Relaxed point defects in CaGa2Pt4 (I4/mmm)

Each is one defect in a periodic cell, named by the atoms that it adds and removes. Nearby atoms may have rearranged, and its site needn't be the most stable one. Unless it was free, the lattice is the bulk crystal's, which may come from another functional.

One Ga vacancy (Ca8Ga15Pt32), relaxed in r2SCAN:
55
Lattice="0 0 10.5384 6.6701 -6.6701 -5.2692 6.6701 6.6701 5.2692" pbc="T T T"
Ca 6.67 -6.651 -5.254
Ga 6.67 -3.335 -1.747
Ca 6.67 -6.659 -0.011
Pt 4.729 -4.691 -0.007
Pt 8.611 -4.691 -0.007
Pt 1.984 -1.967 -0.009
Pt 4.729 -1.979 -0.007
Pt 8.611 -1.979 -0.007
Pt 11.356 -1.967 -0.009
Ga 6.67 -3.335 1.317
Ga 3.375 -0.04 1.317
Ga 9.966 -0.04 1.317
Pt 5.314 -5.276 2.642
Pt 8.026 -5.276 2.642
Ca 3.346 -3.335 2.646
Ca 9.994 -3.335 2.646
Pt 5.314 -1.394 2.642
Pt 8.026 -1.394 2.642
Pt 1.379 1.32 2.624
Pt 11.962 1.32 2.624
Pt 5.302 1.351 2.644
Pt 8.038 1.351 2.644
Ga 3.33 -0.005 3.952
Ga 10.01 -0.005 3.952
Ga 6.67 3.335 3.952
Ga 6.67 -3.335 4.381
Pt 4.655 -1.956 5.28
Pt 8.685 -1.956 5.28
Ca 6.67 -0.02 5.285
Pt 4.686 1.967 5.26
Pt 8.654 1.967 5.26
Ga 3.295 0.04 6.587
Ga 10.045 0.04 6.587
Ga 6.67 3.335 6.572
Ca 3.355 -3.335 7.888
Ca 9.986 -3.335 7.888
Pt 1.368 -1.351 7.913
Pt 11.972 -1.351 7.913
Pt 5.291 -1.32 7.893
Pt 8.049 -1.32 7.893
Pt 5.302 1.397 7.894
Pt 8.038 1.397 7.894
Pt 5.302 5.274 7.894
Pt 8.038 5.274 7.894
Ga 3.34 0.005 9.221
Ga 10 0.005 9.221
Ga 6.67 3.335 9.221
Ca 6.67 -0.011 10.527
Pt 2.015 1.956 10.549
Pt 4.732 1.967 10.549
Pt 8.609 1.967 10.549
Pt 11.325 1.956 10.549
Pt 4.732 4.703 10.549
Pt 8.609 4.703 10.549
Ga 6.67 3.335 11.871
